Relaxed structures: Fm-3m Co2MnSi(110) on Fd-3m LaPt2(110)

2 cells of Co2MnSi(110) on 1 of LaPt2(110), with [001] along [1-10]; the film is strained by −1.0% and −1.0% in the plane and +1.1% along its normal. The learned potential PET-MAD placed the film on the substrate, for up to three pairs of terminations. DFT then relaxed up to 6 Å on each side of the interface, with the rest of the substrate held and the rest of the film rigid, and the same atoms of each slab alone.

The interface (24 Co, 10 La, 12 Mn, 20 Pt and 12 Si atoms), relaxed in r2SCAN+rVV10:
78
Lattice="5.516 0 0 0 7.8008 0 0 0 38.4" pbc="T T F"
La 0.001 2.164 7.037
La 2.754 7.602 7.048
Pt 1.381 4.878 7.55
Pt 4.142 4.871 7.552
Pt 2.76 2.642 8.199
Pt 5.515 7.112 8.201
Pt 1.388 0.97 9.85
Pt 4.144 0.982 9.848
La 0.007 3.845 9.997
La 2.763 5.903 9.995
Pt 2.761 2.897 11.27
Pt 0.002 6.853 11.266
La 2.758 0 12.649
La 0 1.95 12.649
Pt 1.379 4.875 12.649
Pt 4.137 4.875 12.649
Pt 2.758 2.925 14.028
Pt 0 6.826 14.028
Pt 1.379 0.975 15.371
Pt 4.137 0.976 15.375
La 0 3.829 15.459
La 2.756 5.92 15.456
Pt 2.748 2.84 16.753
Pt 0.009 6.915 16.753
Pt 4.135 4.879 17.944
Pt 1.377 4.878 18.045
La 0.032 2.075 18.539
La 2.722 7.686 18.529
Pt 2.858 3.002 19.414
Pt 5.411 6.757 19.412
Co 2.818 4.848 21.314
Co 5.45 4.915 21.313
Co 2.781 1.009 21.367
Co 5.487 0.954 21.368
Mn 1.312 2.933 21.391
Mn 1.44 6.83 21.389
Si 4.179 2.889 21.465
Si 4.089 6.875 21.464
Si 1.376 0.982 23.32
Si 1.376 4.882 23.297
Mn 4.134 4.882 23.326
Mn 4.134 0.982 23.354
Co 0.009 2.93 23.389
Co 2.74 2.939 23.365
Co 0.012 6.825 23.365
Co 2.744 6.835 23.388
Co 2.756 0.981 25.331
Co 5.512 0.984 25.331
Mn 1.38 2.934 25.345
Si 4.128 2.935 25.341
Co 2.758 4.884 25.325
Co 5.511 4.882 25.325
Mn 1.373 6.831 25.345
Si 4.14 6.83 25.34
Si 1.376 0.978 27.312
Mn 4.134 0.978 27.312
Co 2.755 2.928 27.312
Co 5.513 2.928 27.312
Si 1.376 4.878 27.312
Mn 4.134 4.878 27.312
Co 2.755 6.829 27.312
Co 5.513 6.829 27.312
Co 2.755 0.978 29.305
Co 5.513 0.978 29.305
Mn 1.376 2.928 29.305
Si 4.134 2.928 29.305
Co 2.755 4.878 29.305
Co 5.513 4.878 29.305
Mn 1.376 6.829 29.305
Si 4.134 6.829 29.305
Si 1.376 0.978 31.297
Mn 4.134 0.978 31.297
Co 2.755 2.928 31.297
Co 5.513 2.928 31.297
Si 1.376 4.878 31.297
Mn 4.134 4.878 31.297
Co 2.755 6.829 31.297
Co 5.513 6.829 31.297

The slab of Fd-3m LaPt2(110) alone (10 La and 20 Pt atoms), relaxed in r2SCAN+rVV10:
30
Lattice="5.516 0 0 0 7.8008 0 0 0 25.92" pbc="T T F"
La 0.001 2.164 6.621
La 2.754 7.602 6.632
Pt 1.381 4.878 7.134
Pt 4.142 4.871 7.136
Pt 2.76 2.642 7.783
Pt 5.515 7.112 7.785
Pt 1.388 0.97 9.434
Pt 4.144 0.982 9.432
La 0.007 3.845 9.581
La 2.763 5.903 9.579
Pt 0.002 6.853 10.85
Pt 2.761 2.897 10.854
La 2.758 0 12.233
La 0 1.95 12.233
Pt 1.379 4.875 12.233
Pt 4.137 4.875 12.233
Pt 2.758 2.925 13.612
Pt 0 6.826 13.612
Pt 1.37 0.985 14.934
Pt 4.146 0.985 14.933
La -0.001 3.883 15.011
La 2.758 6.038 15.264
Pt 2.759 2.9 16.261
Pt 0 6.781 16.325
Pt 1.383 4.761 17.658
Pt 4.129 4.765 17.659
La 0 1.741 17.904
Pt 2.758 2.297 18.8
Pt 0.001 6.767 18.978
La 2.759 7.195 19.311

The strained slab of Fm-3m Co2MnSi(110) alone (24 Co, 12 Mn and 12 Si atoms), relaxed in r2SCAN+rVV10:
48
Lattice="5.516 0 0 0 7.8008 0 0 0 23.04" pbc="T T F"
Mn 1.373 2.919 6.491
Mn 1.373 6.819 6.491
Co 2.826 0.968 6.59
Co 5.435 0.968 6.59
Co 2.826 4.869 6.59
Co 5.435 4.869 6.59
Si 4.131 2.919 6.66
Si 4.131 6.819 6.66
Si 1.373 0.968 8.514
Si 1.373 4.869 8.514
Mn 4.131 0.968 8.572
Co 0.014 2.919 8.565
Co 2.731 2.919 8.565
Mn 4.131 4.869 8.572
Co 0.014 6.819 8.565
Co 2.731 6.819 8.565
Co 2.752 0.968 10.538
Co 5.509 0.968 10.537
Mn 1.373 2.919 10.543
Si 4.131 2.919 10.53
Co 2.752 4.869 10.538
Co 5.509 4.869 10.537
Mn 1.373 6.819 10.543
Si 4.131 6.819 10.53
Si 1.373 0.968 12.516
Mn 4.131 0.968 12.516
Co 2.752 2.919 12.516
Co 5.51 2.919 12.516
Si 1.373 4.869 12.516
Mn 4.131 4.869 12.516
Co 2.752 6.819 12.516
Co 5.51 6.819 12.516
Co 2.752 0.968 14.509
Co 5.51 0.968 14.509
Mn 1.373 2.919 14.509
Si 4.131 2.919 14.509
Co 2.752 4.869 14.509
Co 5.51 4.869 14.509
Mn 1.373 6.819 14.509
Si 4.131 6.819 14.509
Si 1.373 0.968 16.501
Mn 4.131 0.968 16.501
Co 2.752 2.919 16.501
Co 5.51 2.919 16.501
Si 1.373 4.869 16.501
Mn 4.131 4.869 16.501
Co 2.752 6.819 16.501
Co 5.51 6.819 16.501

The interface (24 Co, 10 La, 12 Mn, 20 Pt and 12 Si atoms), relaxed in r2SCAN+rVV10:
78
Lattice="5.516 0 0 0 7.8008 0 0 0 38.4" pbc="T T F"
Pt 2.762 3.318 6.766
La 2.757 6.129 7.518
La 5.515 3.688 7.608
Pt 1.363 0.923 8.173
Pt 4.154 0.925 8.172
Pt 0.002 6.496 8.889
Pt 2.758 2.93 9.349
Pt 1.375 4.888 10.612
Pt 4.144 4.886 10.612
La 2.758 7.682 10.65
La 5.514 1.973 10.696
Pt 2.758 2.925 12.02
Pt 0 6.826 12.02
Pt 1.379 0.975 13.399
Pt 4.137 0.975 13.399
La 0 3.9 13.399
La 2.758 5.851 13.399
Pt 2.753 3.004 14.683
Pt 0.002 6.827 14.802
La 2.757 7.79 16.109
La 5.506 1.938 16.214
Pt 1.373 4.883 16.187
Pt 4.131 4.885 16.191
Pt 2.729 2.746 17.317
Pt 0.011 6.938 17.585
La 0.016 3.982 18.99
La 2.752 6.287 18.994
Pt 4.141 1.052 19.122
Pt 1.319 1.064 19.248
Pt 2.797 3.387 19.803
Mn 2.817 1.258 21.502
Si 0.053 1.269 21.571
Co 1.347 7.103 21.596
Co 4.281 7.106 21.576
Mn 2.816 5.162 21.715
Co 1.341 3.24 21.788
Co 4.279 3.24 21.793
Si 0.053 5.192 21.88
Co 1.449 1.272 23.616
Co 4.172 1.27 23.614
Si 2.81 7.137 23.583
Mn 0.052 3.213 23.738
Si 2.811 3.211 23.689
Co 1.455 5.178 23.732
Co 4.167 5.18 23.734
Mn 0.052 7.141 23.654
Si 0.053 1.268 25.628
Mn 2.812 1.268 25.631
Co 1.432 7.129 25.645
Co 4.188 7.129 25.646
Co 1.435 3.221 25.675
Co 4.187 3.222 25.676
Si 0.053 5.184 25.676
Mn 2.81 5.181 25.687
Co 1.431 1.285 27.637
Co 4.189 1.285 27.637
Mn 0.052 3.235 27.637
Si 2.81 3.235 27.637
Co 1.431 5.185 27.637
Co 4.189 5.185 27.637
Mn 0.052 7.135 27.637
Si 2.81 7.135 27.637
Si 0.052 1.285 29.629
Mn 2.81 1.285 29.629
Co 1.431 3.235 29.629
Co 4.189 3.235 29.629
Si 0.052 5.185 29.629
Mn 2.81 5.185 29.629
Co 1.431 7.135 29.629
Co 4.189 7.135 29.629
Co 1.431 1.285 31.622
Co 4.189 1.285 31.622
Mn 0.052 3.235 31.622
Si 2.81 3.235 31.622
Co 1.431 5.185 31.622
Co 4.189 5.185 31.622
Mn 0.052 7.135 31.622
Si 2.81 7.135 31.622

The slab of Fd-3m LaPt2(110) alone (10 La and 20 Pt atoms), relaxed in r2SCAN+rVV10:
30
Lattice="5.516 0 0 0 7.8008 0 0 0 26.88" pbc="T T F"
Pt 2.762 3.318 6.819
La 2.757 6.129 7.571
La 5.515 3.688 7.661
Pt 1.363 0.923 8.226
Pt 4.154 0.925 8.225
Pt 0.002 6.496 8.942
Pt 2.758 2.93 9.402
La 5.514 1.973 10.749
Pt 1.375 4.888 10.665
Pt 4.144 4.886 10.664
La 2.758 7.682 10.703
Pt 2.758 2.925 12.073
Pt 0 6.826 12.073
Pt 1.379 0.975 13.452
Pt 4.137 0.975 13.452
La 0 3.9 13.452
La 2.758 5.851 13.452
Pt 2.759 2.973 14.773
Pt 0.001 6.852 14.9
La 0.001 1.962 16.154
Pt 1.373 4.86 16.233
Pt 4.145 4.86 16.234
La 2.759 7.72 16.155
Pt 2.759 2.879 17.452
Pt 0.002 6.518 17.906
Pt 1.37 0.907 18.679
Pt 4.152 0.909 18.679
La 2.762 5.989 19.129
La 0.004 3.631 19.165
Pt 2.762 3.269 20.052

The interface (24 Co, 10 La, 12 Mn, 20 Pt and 12 Si atoms), relaxed in r2SCAN+rVV10:
78
Lattice="5.516 0 0 0 7.8008 0 0 0 38.4" pbc="T T F"
Pt 2.758 3.145 6.967
Pt 5.511 6.63 6.957
La 5.513 3.678 7.479
La 2.752 6.09 7.473
Pt 1.379 0.981 8.252
Pt 4.133 0.978 8.253
Pt 2.758 2.953 9.568
Pt 0.004 6.793 9.557
La 5.511 2.036 10.815
La 2.756 7.716 10.816
Pt 1.38 4.877 10.893
Pt 4.142 4.875 10.892
Pt 2.758 2.925 12.248
Pt 0 6.826 12.248
Pt 1.379 0.975 13.627
Pt 4.137 0.975 13.627
La 0 3.9 13.627
La 2.758 5.851 13.627
Pt 2.764 2.973 14.961
Pt 0.007 6.779 14.97
La 2.771 0.023 16.331
La 0.014 1.88 16.318
Pt 1.367 4.865 16.394
Pt 4.128 4.883 16.393
Pt 2.759 2.817 17.707
Pt 5.509 6.93 17.736
La 5.486 3.673 18.96
La 2.724 6.024 18.994
Pt 1.422 0.97 19.282
Pt 4.154 0.968 19.308
Co 1.545 2.959 21.445
Mn 0.076 0.999 21.457
Si 2.829 0.969 21.458
Co 4.135 2.955 21.474
Co 1.472 6.826 21.498
Co 4.207 6.827 21.479
Mn 0.085 4.899 21.57
Si 2.848 4.885 21.727
Si 0.083 2.931 23.442
Co 1.447 0.994 23.465
Co 4.227 0.996 23.467
Mn 2.833 2.933 23.498
Co 1.438 4.895 23.548
Si 0.077 6.86 23.478
Mn 2.843 6.855 23.474
Co 4.243 4.892 23.55
Mn 0.08 0.992 25.465
Si 2.838 0.994 25.462
Co 1.457 2.941 25.475
Co 4.22 2.941 25.474
Mn 0.082 4.893 25.505
Si 2.839 4.892 25.496
Co 1.465 6.846 25.466
Co 4.213 6.845 25.468
Co 1.46 0.995 27.455
Co 4.218 0.995 27.455
Si 0.081 2.946 27.455
Mn 2.839 2.946 27.455
Co 1.46 4.896 27.455
Co 4.218 4.896 27.455
Si 0.081 6.846 27.455
Mn 2.839 6.846 27.455
Mn 0.081 0.995 29.448
Si 2.839 0.995 29.448
Co 1.46 2.946 29.448
Co 4.218 2.946 29.448
Mn 0.081 4.896 29.448
Si 2.839 4.896 29.448
Co 1.46 6.846 29.448
Co 4.218 6.846 29.448
Co 1.46 0.995 31.44
Co 4.218 0.995 31.44
Si 0.081 2.946 31.44
Mn 2.839 2.946 31.44
Co 1.46 4.896 31.44
Co 4.218 4.896 31.44
Si 0.081 6.846 31.44
Mn 2.839 6.846 31.44
